Relaxed surfaces of CsZr6C4Sb3 (R-3m)

Miller indices refer to the conventional cell with roughly a = 6.7 Å, c = 43.8 Å. A slab's termination, or an adsorbate's site, needn't be the most stable one. Unless it was free, the lattice is the bulk crystal's, which may come from another functional.

A (0001) slab (8 C, 2 Cs, 6 Sb and 12 Zr atoms, net moment 1.9 μB), relaxed in r2SCAN:
28
Lattice="6.7241 0 0 -3.362 5.8232 0 0 0 30.268" pbc="T T F"
Cs 0 0 8.313
Sb 3.362 0.036 10.176
Sb 1.713 2.893 10.176
Sb 5.011 2.893 10.176
Zr 0 3.882 12.544
Zr 1.671 0.964 12.552
Zr 5.054 0.964 12.552
Zr 3.362 3.894 12.552
C 0 1.946 13.736
C 3.362 1.941 13.7
C -1.676 4.85 13.736
C 1.676 4.85 13.736
Zr 0 0 15.134
Zr 3.362 0 15.134
Zr -1.681 2.912 15.134
Zr 1.681 2.912 15.134
C 1.686 0.973 16.532
C 5.039 0.973 16.532
C 3.362 3.877 16.532
C 0 3.882 16.568
Zr 0 1.929 17.716
Zr 3.362 1.941 17.724
Zr -1.691 4.859 17.716
Zr 1.691 4.859 17.716
Sb -1.649 2.93 20.092
Sb 1.649 2.93 20.092
Sb 0 5.787 20.092
Cs 0 0 21.955

A (0001) slab with Cs2 beyond the crystal's formula (16 C, 6 Cs, 12 Sb and 24 Zr atoms, net moment 4.8 μB), relaxed in r2SCAN:
58
Lattice="6.7241 0 0 0 11.6464 0 0 0 33.5417" pbc="T T F"
Cs 0 0.007 8.559
Cs 0 4.023 10.01
Cs 3.362 9.57 10.105
Sb 1.671 0.976 11.82
Sb 5.053 0.976 11.82
Sb 3.362 3.933 11.811
Sb 1.712 6.761 11.833
Sb 5.012 6.761 11.833
Sb 0 9.704 11.834
Zr 3.362 1.945 14.175
Zr 0 1.957 14.186
Zr 1.67 4.848 14.195
Zr 5.054 4.848 14.195
Zr 0 7.763 14.185
Zr 3.362 7.774 14.197
Zr 1.691 10.668 14.187
Zr 5.033 10.668 14.187
C 0 0 15.33
C 3.362 5.823 15.342
C 3.362 0.006 15.367
C 1.685 2.908 15.373
C 5.039 2.908 15.373
C 0 5.828 15.379
C 1.676 8.733 15.375
C 5.048 8.733 15.375
Zr 1.681 0.969 16.765
Zr 5.043 0.969 16.765
Zr 0 3.882 16.771
Zr 3.362 3.882 16.771
Zr 1.681 6.795 16.777
Zr 5.043 6.795 16.777
Zr 0 9.705 16.771
Zr 3.362 9.705 16.771
C 0 1.936 18.162
C 3.362 1.941 18.199
C 1.685 4.857 18.169
C 5.039 4.857 18.169
C 0 7.764 18.212
C 3.362 7.758 18.175
C 1.676 10.678 18.166
C 5.048 10.678 18.166
Zr 1.67 2.917 19.346
Zr 5.054 2.917 19.346
Zr 3.362 11.636 19.345
Zr 0 0.001 19.356
Zr 0 5.807 19.356
Zr 3.362 5.82 19.367
Zr 1.691 8.743 19.355
Zr 5.033 8.743 19.355
Sb 1.712 1.004 21.708
Sb 5.012 1.004 21.708
Sb 3.362 3.832 21.731
Sb 1.671 6.789 21.722
Sb 5.053 6.789 21.722
Sb 0 9.706 21.708
Cs 3.362 9.841 23.437
Cs 0 3.742 23.532
Cs 0 7.758 24.983

A (0001) slab with Cs4Sb8 beyond the crystal's formula (16 C, 8 Cs, 20 Sb and 24 Zr atoms, net moment 3.8 μB), relaxed in r2SCAN:
68
Lattice="6.7241 0 0 0 11.6464 0 0 0 37.5163" pbc="T T F"
Sb 1.864 2.64 7.646
Sb 4.86 2.64 7.646
Sb 0 4.8 8.082
Cs 0 0.058 9.956
Sb 3.362 1.843 10.008
Cs 3.362 5.582 10.031
Cs 0 3.792 11.831
Cs 3.362 9.777 11.944
Sb 1.638 0.953 13.808
Sb 5.086 0.953 13.808
Sb 3.362 3.94 13.804
Sb 1.715 6.765 13.789
Sb 5.009 6.765 13.789
Sb 0 9.739 13.795
Zr 3.362 1.942 16.161
Zr 0 1.956 16.183
Zr 1.67 4.846 16.181
Zr 5.054 4.846 16.181
Zr 0 7.762 16.161
Zr 3.362 7.775 16.174
Zr 1.692 10.67 16.179
Zr 5.032 10.67 16.179
C 0 0 17.326
C 3.362 5.824 17.326
C 3.362 0.006 17.359
C 1.687 2.909 17.361
C 5.037 2.909 17.361
C 0 5.83 17.36
C 1.676 8.731 17.357
C 5.048 8.731 17.357
Zr 1.682 0.97 18.759
Zr 5.042 0.97 18.759
Zr 0 3.882 18.758
Zr 3.362 3.882 18.758
Zr 1.682 6.795 18.757
Zr 5.042 6.795 18.757
Zr 0 9.705 18.758
Zr 3.362 9.705 18.758
C 0 1.934 20.157
C 3.362 1.941 20.19
C 1.687 4.855 20.155
C 5.037 4.855 20.155
C 0 7.764 20.19
C 3.362 7.758 20.157
C 1.676 10.68 20.16
C 5.048 10.68 20.16
Zr 1.67 2.918 21.335
Zr 5.054 2.918 21.335
Zr 0 5.809 21.334
Zr 1.692 8.741 21.337
Zr 5.032 8.741 21.337
Zr 3.362 11.635 21.342
Zr 0 0.002 21.355
Zr 3.362 5.822 21.356
Sb 1.715 0.999 23.728
Sb 5.009 0.999 23.728
Sb 3.362 3.824 23.712
Sb 1.638 6.812 23.709
Sb 5.086 6.812 23.709
Sb 0 9.672 23.722
Cs 3.362 9.634 25.573
Cs 0 3.973 25.685
Cs 3.362 2.182 27.485
Sb 3.362 5.922 27.509
Cs 0 7.707 27.561
Sb 0 2.964 29.435
Sb 1.864 5.125 29.87
Sb 4.86 5.125 29.87
